Relaxed point defects in LiLa2RuO6 (P21/c)

Each is one defect in a periodic cell, named by the atoms that it adds and removes. Nearby atoms may have rearranged, and its site needn't be the most stable one. Unless it was free, the lattice is the bulk crystal's, which may come from another functional.

One O vacancy (La16Li8O47Ru8, net moment 1.1 μB), relaxed in PBEsol:
79
Lattice="-10.9847 0 -0.0029 -5.4805 -5.6471 7.7673 -5.4805 5.6471 7.7673" pbc="T T T"
La -8.175 -0.323 1.94
La -2.679 -0.341 1.965
O -10.531 0.117 1.972
O -5.046 0.101 1.986
O -12.056 -1.6 3.52
O -12.539 1.178 3.511
O -6.574 -1.611 3.556
O -7.07 1.099 3.557
Li -8.24 -2.82 3.898
Li -2.756 -2.829 3.897
Ru -10.99 0.024 3.867
Ru -5.495 -0.006 3.874
Li -2.912 2.736 3.867
O -9.425 -1.093 4.198
O -3.917 -1.112 4.192
O -9.937 1.633 4.207
O -4.435 1.608 4.213
La -5.432 -2.512 5.827
O -11.442 -0.063 5.759
O -5.918 -0.1 5.775
La -13.806 0.318 5.811
La -8.266 0.297 5.778
O -13.269 2.74 5.835
La -5.462 3.099 5.84
O -13.282 -2.963 5.856
O -7.787 -2.942 5.888
La -10.932 -2.47 5.853
O -7.812 2.704 5.881
La -10.888 3.041 5.938
O -14.77 -1.226 7.409
O -9.284 -1.202 7.408
O -15.293 1.703 7.431
O -14.795 4.414 7.425
O -9.298 4.398 7.444
O -15.327 -3.921 7.465
O -9.812 -3.913 7.458
O -9.764 1.648 7.499
Li -11.028 0.022 7.745
Ru -13.723 2.823 7.749
Ru -13.715 -2.832 7.755
Ru -8.221 -2.809 7.778
Li -16.469 -0.017 7.774
Ru -8.211 2.808 7.787
Li -10.996 5.627 7.778
Li -5.486 5.605 7.768
O -12.663 -4.438 8.105
O -7.184 -4.427 8.133
O -12.133 -1.73 8.073
O -6.635 -1.727 8.081
O -12.655 1.224 8.077
O -7.112 1.223 8.101
O -12.143 3.918 8.117
O -6.649 3.924 8.12
La -16.478 -3.176 9.618
La -8.336 -0.175 9.605
La -11.024 -3.135 9.698
O -14.155 -2.714 9.655
O -8.629 -2.604 9.684
La -13.636 -0.317 9.697
O -10.646 0.11 9.747
La -16.506 2.499 9.707
La -11.053 2.531 9.741
O -14.161 2.904 9.653
O -8.661 2.862 9.681
O -16.031 0.018 9.785
O -12.056 -1.629 11.314
O -18.083 0.969 11.305
O -12.59 1.077 11.372
Li -13.739 -2.827 11.643
Ru -16.45 -0.006 11.673
Ru -11.004 -0.022 11.666
O -9.401 -1.114 11.947
O -14.943 -1.16 12.006
O -9.937 1.593 11.986
O -15.409 1.657 12.031
O -16.983 -0.249 13.513
O -11.421 -0.14 13.562
La -19.305 0.291 13.576
La -13.771 0.305 13.602
